Relaxed structures: MgAgCl3

Films of MgAgCl3 were cut with (11-20) or (10-11) faces. Each has the bulk's composition, and bare surfaces. Indices refer to the conventional cell of the ordered crystal (R-3). The in-plane lattice was held at the bulk's, and all atoms relaxed.

MgAgCl3 (R-3), relaxed in r2SCAN:
{"group": "R-3", "cell": {"a": 6.522, "c": 18.179}, "sites": [["Ag", "6c", 0, 0, 0.1371], ["Cl", "18f", 0.0081, 0.3732, 0.9216], ["Mg", "6c", 0, 0, 0.3379]]}

MgAgCl3 (R-3), relaxed in r2SCAN+D3(BJ):
{"group": "R-3", "cell": {"a": 6.49, "c": 17.964}, "sites": [["Ag", "6c", 0, 0, 0.1364], ["Cl", "18f", 0.0074, 0.3736, 0.9209], ["Mg", "6c", 0, 0, 0.3378]]}

The (11-20) surface of MgAgCl3 (R-3), 13.0 Å film, relaxed in r2SCAN:
40
Lattice="9.6657 -0.094 0 -0.7967 7.0899 0 0 0 25.2228" pbc="T T F"
Cl 6.614 4.176 6.226
Cl 3.691 0.717 6.631
Cl 0.269 5.66 6.956
Ag 5.041 2.72 7.437
Ag 3.085 5.366 7.84
Mg 7.632 5.562 7.817
Mg 1.64 0.754 7.876
Cl 8.882 0.905 8.181
Cl 2.133 3.088 8.783
Cl 5.37 5.918 8.954
Cl 8.189 4.369 9.888
Cl 1.76 7.052 9.986
Cl 5.402 2.338 10.071
Ag 8.135 1.596 10.602
Mg 3.081 2.179 10.983
Mg 5.916 4.658 10.995
Ag 0.752 4.935 11.176
Cl 3.541 4.505 11.766
Cl 0.745 2.327 12.005
Cl 6.415 6.829 12.164
Cl 6.889 3.665 13.059
Cl 3.69 1.171 13.218
Cl 0.097 6.083 13.457
Ag 2.885 5.653 14.047
Mg 1.353 1.319 14.24
Mg 7.387 5.836 14.228
Ag 5.965 1.808 14.62
Cl 8.699 1.066 15.151
Cl 1.878 3.535 15.237
Cl 5.114 6.125 15.334
Cl 7.934 4.576 16.268
Cl 2.302 0.41 16.44
Cl 5.218 2.499 17.041
Mg 2.795 2.744 17.347
Mg 5.671 4.932 17.406
Ag 0.553 5.222 17.383
Ag 9.059 0.684 17.786
Cl 3.369 4.928 18.267
Cl 0.743 2.781 18.592
Cl 6.69 6.317 18.997

The (11-20) surface of MgAgCl3 (R-3), 13.0 Å film, relaxed in PBEsol:
40
Lattice="9.5466 -0.0016 0 -0.7204 6.9638 0 0 0 25.2228" pbc="T T F"
Cl 6.304 4.121 6.307
Cl 3.682 0.508 6.667
Cl 0.172 5.482 6.867
Ag 4.817 2.624 7.506
Ag 3.262 5.136 7.82
Mg 7.495 5.491 7.83
Mg 1.595 0.608 7.853
Cl 8.755 0.959 8.235
Cl 2.159 3.015 8.692
Cl 5.349 5.947 9.04
Cl 8.139 4.296 9.894
Cl 1.784 6.884 9.987
Cl 5.362 2.311 10.071
Ag 8.12 1.587 10.625
Mg 3.05 2.14 10.96
Mg 5.886 4.609 11.007
Ag 0.691 4.916 11.216
Cl 3.507 4.457 11.742
Cl 0.752 2.333 11.992
Cl 6.404 6.799 12.157
Cl 6.835 3.644 13.065
Cl 3.661 1.149 13.231
Cl 0.185 5.988 13.481
Ag 3.002 5.529 14.006
Mg 7.353 5.835 14.215
Mg 1.363 1.341 14.262
Ag 5.839 1.893 14.598
Cl 8.598 1.169 15.152
Cl 1.909 3.561 15.236
Cl 5.1 6.148 15.329
Cl 7.89 4.497 16.182
Cl 2.254 0.466 16.531
Cl 5.205 2.52 16.988
Mg 2.818 2.873 17.37
Mg 5.744 4.952 17.393
Ag 0.431 5.309 17.403
Ag 9.142 0.856 17.716
Cl 3.521 4.963 18.356
Cl 0.731 2.973 18.556
Cl 6.936 6.322 18.916

The (11-20) surface of MgAgCl3 (R-3), 13.0 Å film, relaxed in r2SCAN+D3(BJ):
40
Lattice="9.5964 -0.0645 0 -0.77 7.0268 0 0 0 25.2228" pbc="T T F"
Cl 6.518 4.213 6.24
Cl 3.667 0.731 6.638
Cl 0.267 5.615 6.965
Ag 4.982 2.746 7.48
Ag 3.105 5.316 7.835
Mg 7.569 5.575 7.831
Mg 1.621 0.765 7.884
Cl 8.801 0.975 8.182
Cl 2.106 3.092 8.805
Cl 5.334 5.945 8.995
Cl 8.138 4.374 9.884
Cl 1.776 7.002 9.985
Cl 5.373 2.336 10.081
Ag 8.091 1.597 10.621
Mg 3.064 2.174 10.992
Mg 5.885 4.651 11.003
Ag 0.757 4.904 11.16
Cl 3.525 4.488 11.78
Cl 0.736 2.309 12.011
Cl 6.363 6.807 12.187
Cl 6.877 3.637 13.035
Cl 3.678 1.172 13.211
Cl 0.118 6.02 13.443
Ag 2.887 5.604 14.063
Mg 1.349 1.307 14.231
Mg 7.355 5.793 14.22
Ag 5.919 1.82 14.602
Cl 8.636 1.081 15.142
Cl 1.867 3.506 15.238
Cl 5.102 6.07 15.339
Cl 7.906 4.498 16.228
Cl 2.307 0.389 16.418
Cl 5.208 2.441 17.041
Mg 2.792 2.717 17.338
Mg 5.671 4.868 17.392
Ag 0.538 5.192 17.387
Ag 9.027 0.671 17.742
Cl 3.377 4.893 18.258
Cl 0.746 2.75 18.584
Cl 6.722 6.23 18.983

The (11-20) surface of MgAgCl3 (R-3), 13.0 Å film, relaxed in HSE06:
40
Lattice="9.7386 -0.1113 0 -0.8149 7.1504 0 0 0 25.2228" pbc="T T F"
Cl 6.849 4.042 6.216
Cl 3.697 0.697 6.606
Cl 0.281 5.722 6.941
Ag 5.335 2.459 7.328
Mg 7.723 5.52 7.805
Mg 1.647 0.762 7.873
Ag 3.032 5.437 7.874
Cl 8.948 0.82 8.168
Cl 2.132 3.065 8.771
Cl 5.43 5.838 8.874
Cl 8.245 4.349 9.897
Cl 1.731 7.104 9.989
Cl 5.431 2.328 10.069
Ag 8.238 1.554 10.594
Mg 3.097 2.187 10.958
Mg 5.958 4.65 10.973
Ag 0.698 4.996 11.233
Cl 3.57 4.52 11.716
Cl 0.773 2.349 12.015
Cl 6.481 6.831 12.124
Cl 6.905 3.727 13.099
Cl 3.689 1.17 13.207
Cl 0.077 6.15 13.507
Ag 2.949 5.674 13.989
Mg 7.427 5.909 14.25
Mg 1.365 1.333 14.265
Ag 5.963 1.854 14.629
Cl 8.77 1.08 15.154
Cl 1.916 3.565 15.233
Cl 5.141 6.209 15.325
Cl 7.956 4.721 16.349
Cl 2.33 0.454 16.452
Cl 5.252 2.589 17.055
Mg 2.815 2.757 17.35
Ag 0.615 5.233 17.348
Mg 5.662 5.039 17.418
Ag 8.866 0.95 17.895
Cl 3.366 4.948 18.281
Cl 0.765 2.823 18.617
Cl 6.536 6.516 19.007

The (10-11) surface of MgAgCl3 (R-3), 10.7 Å film, relaxed in r2SCAN:
20
Lattice="7.1342 0.0529 0 -3.0238 5.7784 0 0 0 22.957" pbc="T T F"
Cl 4.658 2.836 6.181
Ag 3.142 4.408 7.228
Cl -0.685 5.532 7.657
Mg -1.063 3.177 8.024
Cl 5.97 0.702 8.588
Cl 1.263 2.91 8.814
Mg 1.165 0.511 9.625
Cl 4.8 3.847 10.038
Ag 2.004 4.739 10.59
Cl 3.123 0.642 11.136
Cl -0.044 0.97 11.821
Ag 5.186 2.704 12.367
Cl 2.389 3.596 12.919
Mg 1.914 1.1 13.332
Cl -1.208 4.479 14.143
Cl 4.243 0.962 14.369
Mg 1.118 4.213 14.933
Cl 0.741 1.857 15.301
Ag 4.048 3.034 15.73
Cl 2.531 4.607 16.776

The (10-11) surface of MgAgCl3 (R-3), 10.7 Å film, relaxed in PBEsol:
20
Lattice="7.0009 0.0009 0 -3.0093 5.7506 0 0 0 22.957" pbc="T T F"
Cl 4.505 2.759 6.181
Ag 3.337 4.565 7.15
Cl -0.75 5.484 7.675
Mg -1.095 3.124 8.064
Cl 5.751 0.608 8.614
Cl 1.218 2.847 8.808
Mg 1.103 0.486 9.66
Cl 4.638 3.758 10.078
Ag 1.779 4.556 10.597
Cl 3.089 0.609 11.131
Cl -0.079 0.966 11.826
Ag 5.223 2.771 12.36
Cl 2.364 3.568 12.879
Mg 1.907 1.089 13.297
Cl -1.217 4.479 14.149
Cl 4.26 0.968 14.343
Mg 1.096 4.202 14.893
Cl 0.751 1.841 15.282
Ag 3.665 2.762 15.807
Cl 2.497 4.567 16.776

The (10-11) surface of MgAgCl3 (R-3), 10.7 Å film, relaxed in r2SCAN+D3(BJ):
20
Lattice="7.0688 0.0364 0 -3.0093 5.7507 0 0 0 22.957" pbc="T T F"
Cl 4.6 2.808 6.18
Ag 3.077 4.365 7.241
Cl -0.673 5.514 7.659
Mg -1.06 3.161 8.023
Cl 5.903 0.691 8.594
Cl 1.254 2.898 8.835
Mg 1.157 0.507 9.626
Cl 4.745 3.813 10.033
Ag 1.975 4.709 10.614
Cl 3.103 0.648 11.139
Cl -0.055 0.947 11.818
Ag 5.132 2.673 12.343
Cl 2.362 3.568 12.924
Mg 1.891 1.088 13.331
Cl -1.216 4.448 14.122
Cl 4.213 0.94 14.364
Mg 1.098 4.185 14.934
Cl 0.711 1.832 15.298
Ag 4.029 3.017 15.716
Cl 2.507 4.574 16.777
